Relaxed structures from a DFT study of Cl substituting for Si at the coincidence interface of Si-terminated NiSi2(111) with Ti-terminated TiN(111)

They can include metastable forms and reference structures, such as a clean host or a free molecule. Learned potentials proposed many of the starting structures, and made any amorphous part.

A slab (ClN36Ni35Si69Ti48, net moment 6.5 μB), relaxed in r2SCAN with the first 45 atoms held:
189
Lattice="9.52 3.2978 0 -7.616 6.5957 0 0 0 36.29" pbc="T T F"
N 3.157 1.159 12.534
N 0.295 1.735 12.628
N 5.086 3.35 12.628
N -3.527 4.989 12.628
N -2.555 2.259 12.672
N 7.907 2.807 12.701
N 2.234 3.922 12.666
N -0.645 4.449 12.701
N -6.39 5.574 12.666
N 4.113 6.116 12.701
N 1.253 6.656 12.745
N -1.605 7.173 12.666
Ti 4.711 1.685 13.67
Ti 1.925 2.243 13.67
Ti -4.781 6.147 13.67
Ti -0.062 0.108 13.814
Ti 3.856 4.473 13.814
Ti -1.939 5.492 13.814
Ti -0.971 2.774 13.925
Ti -3.793 3.373 13.925
Ti 6.619 3.927 13.925
Ti 0.979 4.978 13.91
Ti 2.844 7.257 13.91
Ti -0.063 7.733 13.91
Si 1.121 2.339 15.942
Si 5.196 2.333 15.942
Si -4.462 5.402 15.942
Si 2.997 5.608 15.928
Si -0.526 5.669 15.928
Si 1.288 8.69 15.928
Si -2.555 2.259 15.977
Ni 3.157 1.159 16.403
Ni -0.691 1.114 16.601
Ni -2.496 4.445 16.601
Ni 5.042 4.515 16.601
Ni 1.219 4.474 16.86
Ni 3.159 7.717 16.86
Ni -0.619 7.776 16.86
Si -0.662 3.339 17.449
Si 3.169 3.348 17.356
Si 6.954 3.377 17.449
Si -6.36 6.671 17.356
Si -2.569 6.651 17.356
Si 5.083 6.656 17.449
Si 1.253 6.656 17.575
Cl -3.505 5.005 4.665
Ti -0.017 0.056 6.506
Ti 4.752 1.74 6.505
Ti 1.888 2.26 6.503
Ti -0.951 2.791 6.508
Ti -3.825 3.347 6.502
Ti 6.65 3.916 6.506
Ti 3.792 4.466 6.506
Ti 0.929 5.007 6.509
Ti -1.909 5.558 6.501
Ti -4.784 6.109 6.499
Ti 2.812 7.195 6.511
Ti -0.02 7.756 6.509
N -2.234 3.905 7.645
N -5.097 4.458 7.641
N -3.187 6.654 7.634
N 1.557 0.618 7.655
N -1.287 1.156 7.67
N 6.331 2.26 7.667
N 3.475 2.816 7.66
N 0.623 3.357 7.667
N 5.376 4.999 7.667
N 2.52 5.56 7.67
N -0.318 6.108 7.666
N 1.562 8.303 7.67
Ti 3.158 1.154 8.856
Ti 0.301 1.711 8.886
Ti -2.558 2.264 8.892
Ti 7.915 2.806 8.895
Ti 5.066 3.363 8.887
Ti 2.208 3.914 8.884
Ti -0.653 4.459 8.89
Ti -3.509 5.003 8.877
Ti -6.365 5.556 8.879
Ti 4.111 6.113 8.89
Ti 1.249 6.656 8.907
Ti -1.603 7.195 8.879
N 4.754 1.711 10.139
N 1.882 2.266 10.139
N -4.779 6.095 10.135
N -0.035 0.052 10.161
N -0.97 2.806 10.17
N -3.821 3.361 10.166
N 6.647 3.913 10.17
N 3.795 4.481 10.161
N 0.941 5.012 10.173
N -1.907 5.542 10.156
N 2.83 7.209 10.173
N -0.017 7.746 10.173
Ti 1.559 0.602 11.381
Ti 6.358 2.258 11.441
Ti 3.474 2.82 11.382
Ti 0.603 3.382 11.441
Ti -5.107 4.433 11.439
Ti -3.178 6.649 11.38
Ti -1.288 1.156 11.452
Ti -2.234 3.909 11.45
Ti 5.375 5.01 11.451
Ti 2.516 5.564 11.475
Ti -0.324 6.109 11.474
Ti 1.568 8.294 11.476
Si 3.159 1.159 18.836
Si -0.653 1.153 18.947
Si -2.546 4.457 18.946
Si 5.057 4.464 18.946
Si 1.253 4.465 19.094
Si -0.642 7.751 19.095
Si 3.151 7.75 19.095
Ni 3.188 3.331 19.737
Ni -2.59 6.639 19.74
Ni -6.354 6.695 19.739
Ni -0.673 3.335 19.786
Ni 6.957 3.389 19.782
Ni 5.092 6.649 19.788
Ni 1.255 6.654 19.906
Si 5.066 2.242 20.54
Si 1.265 2.269 20.545
Si -4.471 5.56 20.545
Si -2.555 2.258 20.591
Si -0.675 5.544 20.561
Si 3.181 5.536 20.561
Si 1.259 8.884 20.556
Si -0.661 3.347 22.118
Si 3.175 3.34 22.086
Si 6.963 3.372 22.112
Si -2.57 6.647 22.087
Si -6.353 6.678 22.087
Si 5.078 6.654 22.119
Si 1.259 6.656 22.183
Ni 5.075 2.244 22.871
Ni -2.556 2.257 22.919
Ni 1.258 2.274 22.881
Ni -0.668 5.55 22.889
Ni 3.179 5.535 22.888
Ni -4.471 5.557 22.886
Ni 1.26 8.883 22.877
Si -0.645 1.173 23.683
Si 3.159 1.165 23.66
Si 5.07 4.438 23.685
Si -2.565 4.456 23.678
Si 1.254 4.462 23.681
Si 3.151 7.75 23.661
Si -0.641 7.756 23.666
Si 5.065 2.25 25.214
Si -2.561 2.264 25.242
Si 1.252 2.266 25.228
Si 3.165 5.547 25.236
Si -4.461 5.559 25.232
Si -0.655 5.559 25.236
Si 1.263 8.869 25.221
Ni -0.651 1.171 25.998
Ni 3.159 1.171 25.968
Ni 5.063 4.44 26
Ni -2.555 4.459 25.985
Ni 1.252 4.462 26.005
Ni 3.149 7.75 25.969
Ni -0.638 7.763 25.981
Si 3.155 3.342 26.807
Si -0.668 3.372 26.806
Si 6.971 3.36 26.794
Si -6.347 6.65 26.775
Si -2.568 6.655 26.773
Si 1.266 6.668 26.803
Si 5.057 6.669 26.776
Si 3.158 1.134 28.406
Si -0.655 1.164 28.364
Si 5.066 4.44 28.366
Si -2.577 4.475 28.415
Si 1.256 4.456 28.378
Si -0.636 7.763 28.356
Si 3.184 7.763 28.407
Ni 5.065 6.605 29.004
Ni -6.399 6.674 29.003
Ni -2.511 6.687 29
Ni -0.626 3.342 29.071
Ni 3.162 3.385 29.073
Ni 6.972 3.357 29.076
Ni 1.23 6.645 29.068
Si 1.27 2.232 29.777
Si 5.051 2.238 29.77
Si -2.567 2.281 29.768
Si -0.68 5.558 29.77
Si 3.169 5.581 29.775
Si 1.284 8.854 29.767

A slab (ClN36Ni35Si69Ti48, net moment 7.3 μB), relaxed in r2SCAN with the first 45 atoms held:
189
Lattice="9.52 3.2978 0 -7.616 6.5957 0 0 0 36.29" pbc="T T F"
N 3.157 1.159 12.534
N 0.295 1.735 12.628
N 5.086 3.35 12.628
N -3.527 4.989 12.628
N -2.555 2.259 12.672
N 7.907 2.807 12.701
N 2.234 3.922 12.666
N -0.645 4.449 12.701
N -6.39 5.574 12.666
N 4.113 6.116 12.701
N 1.253 6.656 12.745
N -1.605 7.173 12.666
Ti 4.711 1.685 13.67
Ti 1.925 2.243 13.67
Ti -4.781 6.147 13.67
Ti -0.062 0.108 13.814
Ti 3.856 4.473 13.814
Ti -1.939 5.492 13.814
Ti -0.971 2.774 13.925
Ti -3.793 3.373 13.925
Ti 6.619 3.927 13.925
Ti 0.979 4.978 13.91
Ti 2.844 7.257 13.91
Ti -0.063 7.733 13.91
Si 1.121 2.339 15.942
Si 5.196 2.333 15.942
Si -4.462 5.402 15.942
Si 2.997 5.608 15.928
Si -0.526 5.669 15.928
Si 1.288 8.69 15.928
Si -2.555 2.259 15.977
Ni 3.157 1.159 16.403
Ni -0.691 1.114 16.601
Ni -2.496 4.445 16.601
Ni 5.042 4.515 16.601
Ni 1.219 4.474 16.86
Ni 3.159 7.717 16.86
Ni -0.619 7.776 16.86
Si -0.662 3.339 17.449
Si 3.169 3.348 17.356
Si 6.954 3.377 17.449
Si -6.36 6.671 17.356
Si -2.569 6.651 17.356
Si 5.083 6.656 17.449
Si 1.253 6.656 17.575
Ti -0.021 0.061 6.503
Ti 4.747 1.713 6.5
Ti 1.883 2.263 6.5
Ti -0.972 2.81 6.503
Ti -3.823 3.357 6.503
Ti 6.648 3.912 6.503
Ti 3.792 4.462 6.503
Ti 0.933 5.01 6.506
Ti -1.918 5.555 6.503
Ti -4.777 6.103 6.5
Ti 2.839 7.205 6.506
Ti -0.015 7.757 6.506
N 1.566 0.61 7.652
N -1.29 1.158 7.663
N 6.33 2.257 7.66
N 3.475 2.813 7.652
N 0.62 3.359 7.66
N -2.235 3.906 7.663
N -5.096 4.459 7.66
N 5.378 5.011 7.663
N 2.523 5.562 7.662
N -0.33 6.104 7.662
N -3.187 6.653 7.652
N 1.565 8.303 7.662
Ti 3.157 1.16 8.859
Ti 0.298 1.713 8.882
Ti -2.555 2.259 8.896
Ti 7.915 2.806 8.893
Ti 5.065 3.359 8.882
Ti 2.208 3.915 8.882
Ti -0.648 4.457 8.893
Ti -3.509 5.003 8.882
Ti -6.371 5.557 8.882
Ti 4.107 6.11 8.893
Ti 1.253 6.656 8.902
Ti -1.6 7.2 8.882
N 4.754 1.711 10.138
N 1.881 2.267 10.137
N -4.78 6.097 10.137
N -0.037 0.053 10.159
N -0.97 2.806 10.169
N -3.822 3.358 10.169
N 6.646 3.91 10.169
N 3.795 4.479 10.159
N 0.943 5.013 10.172
N -1.904 5.543 10.159
N 2.83 7.209 10.172
N -0.015 7.746 10.172
Ti 1.559 0.603 11.381
Ti 6.358 2.259 11.44
Ti 3.474 2.821 11.381
Ti 0.604 3.381 11.44
Ti -5.107 4.433 11.44
Ti -3.178 6.649 11.381
Ti -1.287 1.156 11.452
Ti -2.234 3.908 11.452
Ti 5.375 5.01 11.452
Ti 2.515 5.564 11.475
Ti -0.324 6.109 11.475
Ti 1.567 8.294 11.475
Si 3.159 1.158 18.838
Si -0.652 1.153 18.946
Si -2.544 4.462 18.947
Si 5.06 4.464 18.946
Si 1.256 4.466 19.095
Si -0.638 7.752 19.095
Si 3.154 7.752 19.094
Ni 3.192 3.331 19.736
Ni -2.586 6.646 19.744
Ni -6.358 6.693 19.744
Ni -0.671 3.336 19.787
Ni 6.96 3.388 19.783
Ni 5.095 6.649 19.784
Ni 1.26 6.656 19.905
Si 1.268 2.27 20.543
Si -4.47 5.562 20.541
Si 5.07 2.249 20.552
Si -2.553 2.257 20.59
Si -0.671 5.547 20.561
Si 3.185 5.536 20.56
Si 1.257 8.881 20.567
Si -0.657 3.347 22.116
Si 3.181 3.34 22.084
Si 6.968 3.374 22.114
Si -6.357 6.675 22.092
Si -2.563 6.659 22.093
Si 5.081 6.656 22.113
Si 1.264 6.655 22.183
Ni -2.556 2.258 22.917
Ni 1.264 2.275 22.879
Ni 5.083 2.261 22.894
Ni 3.185 5.532 22.884
Ni -4.466 5.561 22.874
Ni -0.661 5.55 22.886
Ni 1.254 8.873 22.901
Si -0.642 1.174 23.678
Si 3.168 1.165 23.66
Si -2.561 4.459 23.668
Si 1.261 4.463 23.678
Si 5.073 4.454 23.71
Si -0.647 7.749 23.693
Si 3.162 7.747 23.658
Si -2.55 2.26 25.237
Si 1.27 2.261 25.218
Si 5.076 2.276 25.239
Si 3.172 5.548 25.231
Si -4.449 5.56 25.215
Si -0.643 5.555 25.231
Si 1.251 8.852 25.242
Ni -0.639 1.165 25.991
Ni 3.18 1.17 25.967
Ni -2.542 4.454 25.967
Ni 1.266 4.456 26.008
Ni -0.662 7.74 26.034
Ni 3.166 7.745 25.961
Ni 5.071 4.482 26.052
Si 3.169 3.348 26.805
Si -0.644 3.358 26.788
Si 6.972 3.36 26.789
Si -6.333 6.649 26.753
Si -2.583 6.635 26.846
Si 1.272 6.666 26.794
Si 5.068 6.699 26.846
Si -2.477 4.421 28.301
Si -0.662 1.152 28.354
Si 3.164 1.175 28.37
Si 1.268 4.458 28.383
Si 5.077 4.519 28.424
Si -0.699 7.716 28.419
Si 3.161 7.769 28.363
Ni -6.39 6.689 28.973
Ni -0.619 3.331 29.077
Ni 6.952 3.336 29.052
Ni 3.184 3.409 29.069
Ni -2.597 6.58 29.142
Ni 1.235 6.654 29.053
Ni 5.119 6.735 29.136
Si -2.516 2.228 29.799
Si 1.288 2.231 29.776
Si 5.043 2.241 29.798
Si -0.619 5.536 29.811
Si 3.167 5.598 29.798
Si 1.292 8.867 29.75
Cl -3.958 5.256 30.692
